Relaxed structures: P63/mmc C(0001) on P212121 GeF2(011)

8 cells of C(0001) on 1 of GeF2(011), with [1-100] along [100]; the film is strained by +3.7% and −3.9% in the plane and +0.0% along its normal. The learned potential PET-MAD placed the film on the substrate, for up to three pairs of terminations. DFT then relaxed up to 6 Å on each side of the interface, with the rest of the substrate held and the rest of the film rigid, and the same atoms of each slab alone.

The slab of P212121 GeF2(011) alone (40 F and 20 Ge atoms), relaxed in r2SCAN+rVV10:
60
Lattice="4.4102 0 0 0 9.4416 0 0 0 33.6" pbc="T T F"
F 0.352 3.98 6.808
Ge 1.313 5.535 6.772
F 1.909 8.499 6.98
F 0.213 1.136 7.304
Ge 3.218 2.316 7.669
F 4.376 6.393 7.696
Ge 1.007 8.966 8.429
F 2.07 5.08 8.581
F 2.417 0.841 8.843
F 4.08 2.845 9.262
F 2.612 7.481 9.556
Ge 3.391 5.87 9.801
Ge 1.103 2.68 10.911
F 0.314 1.006 11.187
F 1.893 5.616 11.349
F 0.178 7.766 11.701
F 4.232 3.471 11.973
Ge 3.283 9.053 12.012
F 2.027 2.182 13.05
Ge 1.078 6.041 13.011
F 2.383 7.328 13.322
F 4.098 0.055 13.668
F 2.517 4.692 13.798
Ge 3.332 3.003 14.089
Ge 1.127 9.347 15.222
F 0.312 7.657 15.512
F 1.893 2.853 15.643
F 0.178 5.021 15.988
F 4.232 0.726 16.261
Ge 3.283 6.309 16.299
Ge 1.078 3.296 17.298
F 2.027 8.879 17.337
F 2.383 4.584 17.609
F 4.098 6.752 17.955
F 2.517 1.948 18.085
Ge 3.332 0.259 18.376
Ge 1.127 6.602 19.509
F 0.312 4.913 19.799
F 1.893 0.109 19.93
F 0.178 2.277 20.275
F 4.232 7.424 20.548
Ge 3.283 3.565 20.586
Ge 1.078 0.552 21.585
F 2.027 6.135 21.624
F 2.374 1.822 21.894
F 4.085 3.992 22.238
F 2.514 8.602 22.386
Ge 3.317 6.937 22.664
Ge 1.182 3.744 23.799
F 0.4 2.129 24.032
F 1.873 6.765 24.311
F 0.23 8.772 24.726
F 4.26 4.533 24.985
Ge 3.225 0.641 25.121
F 2.148 3.216 25.856
Ge 1.029 7.296 25.906
F 2.439 8.458 26.267
F 4.103 1.125 26.581
F 2.55 5.615 26.747
Ge 3.502 4.061 26.794

The strained slab of P63/mmc C(0001) alone (64 C atoms), relaxed in r2SCAN+rVV10:
64
Lattice="4.4102 0 0 0 9.4416 0 0 0 24" pbc="T T F"
C 0.297 0.304 6.798
C 3.25 0.304 6.8
C 1.044 8.56 6.781
C 2.501 8.56 6.785
C 1.045 1.484 6.919
C 2.501 1.481 6.915
C 0.295 7.379 6.886
C 3.247 7.378 6.884
C 1.044 6.203 7.039
C 2.501 6.204 7.035
C 0.296 2.656 7.07
C 3.249 2.658 7.068
C 1.043 3.838 7.168
C 2.5 3.84 7.17
C 0.297 5.026 7.155
C 3.249 5.025 7.155
C 1.911 0.343 10.276
C 3.368 0.344 10.275
C 1.909 7.42 10.33
C 3.366 7.422 10.329
C 1.162 8.603 10.261
C 4.115 8.6 10.261
C 1.163 1.523 10.364
C 4.116 1.524 10.364
C 1.161 6.244 10.437
C 4.114 6.244 10.439
C 1.913 2.7 10.474
C 3.37 2.7 10.474
C 1.163 3.881 10.541
C 4.115 3.881 10.542
C 1.91 5.064 10.527
C 3.368 5.063 10.527
C 0.399 0.372 13.832
C 3.351 0.372 13.832
C 1.146 1.552 13.832
C 2.604 1.552 13.832
C 0.399 2.733 13.832
C 3.351 2.733 13.832
C 1.146 3.913 13.832
C 2.604 3.913 13.832
C 0.399 5.093 13.832
C 3.351 5.093 13.832
C 1.146 6.273 13.832
C 2.604 6.273 13.832
C 0.399 7.453 13.832
C 3.351 7.453 13.832
C 1.146 8.634 13.832
C 2.604 8.634 13.832
C 2.011 0.362 17.394
C 3.468 0.362 17.394
C 1.263 1.543 17.394
C 4.216 1.543 17.394
C 2.011 2.723 17.394
C 3.468 2.723 17.394
C 1.263 3.903 17.394
C 4.216 3.903 17.394
C 2.011 5.083 17.394
C 3.468 5.083 17.394
C 1.263 6.263 17.394
C 4.216 6.263 17.394
C 2.011 7.444 17.394
C 3.468 7.444 17.394
C 1.263 8.624 17.394
C 4.216 8.624 17.394
